Relaxed point defects in SiO2 (Cm)

Each is one defect in a periodic cell, named by the atoms that it adds and removes. Nearby atoms may have rearranged, and its site needn't be the most stable one. Unless it was free, the lattice is the bulk crystal's, which may come from another functional.

Al in place of one Si atom (AlO48Si23, charge -1), relaxed in r2SCAN:
72
Lattice="-10.4366 0 0.0175 -2.833 7.5412 -8.5922 -2.833 -7.5412 -8.5922" pbc="T T T"
O -9.214 -0.019 -17.142
Si -5.527 -1.541 -14.02
Al -5.467 1.587 -14.015
Si -8.615 -1.525 -13.864
O -5.013 -0.069 -13.822
Si -8.622 1.553 -13.842
O -9.069 0 -13.642
O -7.063 -1.748 -13.504
O -7.108 1.794 -13.462
O -4.614 -2.596 -13.211
O -4.405 2.571 -13.101
O -9.493 -2.447 -12.882
O -9.597 2.432 -12.891
Si -9.693 -3.823 -12.082
Si -4.477 -3.704 -12.071
Si -9.708 3.81 -12.075
Si -4.433 3.719 -12.03
O -11.059 -3.693 -11.258
O -5.827 -3.827 -11.212
O -11.053 3.752 -11.207
O -5.822 3.821 -11.219
O -8.454 -4.124 -11.107
O -13.671 -3.303 -11.113
O -8.449 4.073 -11.115
O -13.682 3.483 -10.948
Si -7.111 -3.887 -10.26
Si -12.337 -3.664 -10.288
Si -7.099 3.847 -10.276
Si -12.297 3.704 -10.2
O -12.483 -5.12 -9.63
O -7.219 -2.481 -9.47
O -7.201 2.442 -9.475
O -12.349 5.11 -9.415
O -6.985 -5.101 -9.213
O -12.136 -2.503 -9.177
O -12.118 2.468 -9.171
O -6.972 5.055 -9.208
O -4.474 -5.767 -8.907
O -4.443 5.741 -8.894
O -9.652 -1.764 -8.76
O -9.639 1.721 -8.781
O -7.66 -0.02 -8.748
Si -2.889 -5.972 -8.555
Si -8.072 -1.556 -8.48
O -11.604 -0.016 -8.455
Si -8.06 1.522 -8.493
Si -2.883 6.008 -8.516
Si -5.957 5.975 -8.366
Si -5.97 -6.007 -8.349
Si -11.189 -1.574 -8.279
Si -11.17 1.535 -8.289
O -2.556 -5.5 -7.092
O -7.733 -1.946 -6.952
O -7.74 1.923 -6.961
O -2.644 5.563 -6.992
O -6.11 -5.595 -6.8
O -6.067 5.57 -6.805
O -11.339 -1.997 -6.728
O -11.303 1.989 -6.742
Si -7.887 -1.543 -5.395
Si -7.882 1.529 -5.402
Si -11.01 -1.543 -5.209
O -7.427 -0.005 -5.194
Si -10.992 1.539 -5.221
O -11.419 0.005 -5.034
O -9.423 -1.715 -4.938
O -9.413 1.721 -4.926
O -6.947 -2.482 -4.509
O -6.942 2.483 -4.528
O -1.387 2.407 -4.187
O -1.399 -2.367 -4.145
O -10.123 0.006 -0.186

Al in place of one Si atom (AlO48Si23, charge +1, atomic moments summing to 1.8 μB), loosely relaxed in r2SCAN:
72
Lattice="-10.4366 0 0.0175 -2.833 7.5412 -8.5922 -2.833 -7.5412 -8.5922" pbc="T T T"
Si -5.52 -1.579 -14.007
Al -5.444 1.59 -14.011
Si -8.632 -1.547 -13.881
Si -8.672 1.581 -13.889
O -5.12 -0.066 -13.651
O -7.115 1.906 -13.658
O -7.065 -1.842 -13.606
O -8.929 0.014 -13.614
O -4.585 -2.618 -13.242
O -4.398 2.627 -13.14
O -9.515 -2.406 -12.874
O -9.589 2.428 -12.893
Si -9.727 -3.79 -12.077
Si -4.486 -3.708 -12.056
Si -9.735 3.806 -12.064
Si -4.453 3.749 -11.998
O -5.875 -3.791 -11.268
O -11.114 -3.652 -11.296
O -5.875 3.785 -11.266
O -11.108 3.71 -11.249
O -8.505 -4.056 -11.078
O -13.724 -3.27 -11.063
O -8.495 4.03 -11.078
O -13.727 3.429 -10.922
Si -7.133 -3.864 -10.28
Si -12.356 -3.607 -10.293
Si -7.128 3.83 -10.273
Si -12.311 3.638 -10.203
O -12.471 -5.073 -9.619
O -7.185 2.434 -9.467
O -7.188 -2.493 -9.433
O -12.363 5.046 -9.411
O -6.977 -5.125 -9.287
O -12.136 -2.477 -9.167
O -12.118 2.409 -9.186
O -6.964 5.062 -9.243
O -4.452 -5.671 -8.798
O -7.741 -0.026 -8.825
O -4.429 5.646 -8.806
O -9.621 1.808 -8.655
Si -2.872 -5.997 -8.64
O -9.63 -1.865 -8.644
Si -2.87 5.995 -8.56
Si -8.05 -1.566 -8.46
Si -8.04 1.518 -8.476
Si -5.988 -5.998 -8.393
O -11.503 -0.027 -8.418
Si -5.964 5.956 -8.378
Si -11.176 -1.598 -8.24
Si -11.165 1.541 -8.246
O -2.423 -5.748 -7.121
O -7.609 1.832 -6.954
O -2.5 5.786 -7.007
O -7.626 -1.851 -6.93
O -6.21 -5.616 -6.835
O -6.16 5.614 -6.812
O -11.411 -2.018 -6.694
O -11.408 1.998 -6.712
Si -7.859 -1.528 -5.367
Si -7.853 1.539 -5.386
Si -10.998 -1.543 -5.204
Si -10.994 1.557 -5.212
O -7.461 0.007 -5.067
O -9.413 -1.769 -4.995
O -11.358 0.007 -5.003
O -9.407 1.78 -5.021
O -6.94 -2.49 -4.49
O -6.942 2.52 -4.521
O -1.379 -2.359 -4.112
O -11.791 2.398 -4.113
O -10.195 -0.011 -0.376
O -3.446 -0.023 -0.025

Al in place of one Si atom (AlO48Si23, atomic moments summing to 0.9 μB), relaxed in r2SCAN:
72
Lattice="-10.4366 0 0.0175 -2.833 7.5412 -8.5922 -2.833 -7.5412 -8.5922" pbc="T T T"
Si -5.539 -1.559 -14.008
Al -5.463 1.61 -14.011
Si -8.636 -1.528 -13.88
Si -8.675 1.579 -13.893
O -5.073 -0.056 -13.721
O -7.074 -1.797 -13.553
O -9 0.016 -13.629
O -7.13 1.882 -13.649
O -4.595 -2.593 -13.239
O -4.413 2.617 -13.137
O -9.528 -2.422 -12.904
O -9.6 2.439 -12.904
Si -9.714 -3.795 -12.085
Si -4.47 -3.69 -12.068
Si -9.73 3.806 -12.061
Si -4.442 3.735 -12.012
O -5.843 -3.776 -11.25
O -11.083 -3.656 -11.27
O -11.091 3.708 -11.225
O -5.854 3.791 -11.246
O -8.471 -4.043 -11.106
O -13.692 -3.259 -11.089
O -8.48 4.026 -11.084
O -13.714 3.426 -10.928
Si -7.114 -3.852 -10.279
Si -12.344 -3.616 -10.288
Si -7.116 3.817 -10.272
Si -12.312 3.637 -10.198
O -12.492 -5.085 -9.636
O -7.184 2.419 -9.467
O -7.188 -2.483 -9.431
O -12.359 5.042 -9.399
O -6.97 -5.119 -9.293
O -12.122 2.415 -9.169
O -6.971 5.043 -9.226
O -12.131 -2.5 -9.145
O -4.439 5.684 -8.863
O -4.459 -5.715 -8.804
O -9.635 -1.812 -8.7
O -7.674 -0.03 -8.727
O -9.628 1.741 -8.737
Si -2.874 -6.008 -8.635
Si -2.88 5.995 -8.569
Si -8.049 1.516 -8.467
Si -5.998 -6.006 -8.385
Si -8.055 -1.569 -8.441
O -11.563 -0.034 -8.413
Si -5.966 5.961 -8.388
Si -11.158 1.522 -8.259
Si -11.171 -1.591 -8.235
O -2.409 -5.745 -7.127
O -2.57 5.753 -7.008
O -7.692 -1.95 -6.917
O -7.697 1.929 -6.947
O -6.23 -5.613 -6.839
O -6.103 5.606 -6.82
O -11.357 -2.018 -6.686
O -11.329 1.999 -6.722
Si -7.87 -1.529 -5.369
Si -7.865 1.536 -5.391
Si -10.999 -1.532 -5.182
O -7.412 0.005 -5.166
Si -10.984 1.546 -5.209
O -11.413 0.013 -5.003
O -9.413 -1.704 -4.929
O -9.403 1.728 -4.939
O -6.945 -2.471 -4.466
O -6.94 2.499 -4.509
O -1.376 -2.353 -4.097
O -11.797 2.422 -4.144
O -10.159 -0.017 -0.365
O -3.496 -0.026 -0.026

Al in place of one Si atom (AlO48Si23, charge +3), relaxed in r2SCAN:
72
Lattice="-10.4366 0 0.0175 -2.833 7.5412 -8.5922 -2.833 -7.5412 -8.5922" pbc="T T T"
Si -5.506 -1.56 -14.048
Si -5.509 1.541 -14.019
Si -8.649 -1.574 -13.877
O -5.162 -0.011 -13.792
Si -8.648 1.534 -13.843
O -7.062 -1.832 -13.706
O -8.965 -0.023 -13.579
O -7.062 1.791 -13.65
O -4.563 -2.441 -13.121
O -4.556 2.421 -13.096
O -9.475 -2.485 -12.868
O -9.483 2.412 -12.814
Si -9.698 -3.868 -12.07
Si -4.512 -3.663 -12.075
Si -4.54 3.593 -11.992
Si -9.726 3.804 -12.04
O -11.123 -3.796 -11.355
O -5.899 -3.812 -11.303
O -11.159 3.729 -11.331
O -5.958 3.665 -11.264
O -13.73 -3.425 -11.052
O -8.513 -4.091 -11.022
O -13.758 3.319 -10.963
O -8.562 4.036 -10.965
Si -7.118 -3.869 -10.274
Si -12.333 -3.684 -10.321
Si -12.349 3.663 -10.269
Si -7.16 3.847 -10.226
O -12.404 -5.054 -9.472
O -7.16 -2.462 -9.483
O -12.444 5.097 -9.534
O -7.141 2.498 -9.351
O -12.072 -2.43 -9.348
O -6.932 5.125 -9.281
O -6.931 -5.07 -9.222
O -12.093 2.505 -9.183
O -7.664 -0.003 -8.796
O -9.592 1.785 -8.751
O -4.415 -5.673 -8.707
O -9.586 -1.798 -8.677
O -4.423 5.707 -8.714
O -6.28 -7.522 -8.58
O -11.521 0.01 -8.605
Si -2.834 -5.966 -8.512
Si -7.995 -1.545 -8.487
Si -8.023 1.527 -8.456
Si -2.842 5.999 -8.536
Si -11.164 -1.549 -8.388
Si -5.975 5.998 -8.358
Si -5.964 -5.963 -8.333
Si -11.137 1.555 -8.344
O -2.433 -5.641 -6.98
O -7.596 -1.895 -6.958
O -2.418 5.644 -7.015
O -11.437 -1.932 -6.856
O -7.7 1.832 -6.911
O -6.204 -5.625 -6.771
O -11.313 1.881 -6.774
O -6.232 5.623 -6.807
Si -7.81 -1.597 -5.381
Si -7.86 1.519 -5.344
Al -11.055 -1.604 -5.205
Si -10.979 1.594 -5.221
O -9.356 -1.899 -5.065
O -7.544 -0.036 -5.063
O -11.303 0.068 -4.901
O -9.4 1.831 -4.931
O -6.847 -2.516 -4.505
O -6.858 2.437 -4.514
O -1.438 2.529 -4.321
O -1.471 -2.53 -4.085
O -10.153 0.018 -0.209
